Relaxed crystal structures

MgSiN2 (Pna21), no spin, relaxed in r2SCAN:
{"group": "Pna2_1", "cell": {"a": 5.272, "b": 6.453, "c": 4.985}, "sites": [["Mg", "4a", 0.0846, 0.6228, 0.987], ["Si", "4a", 0.0701, 0.1255, -0.0006], ["N", "4a", 0.0484, 0.0953, 0.3464], ["N", "4a", 0.1094, 0.6557, 0.4099]]}
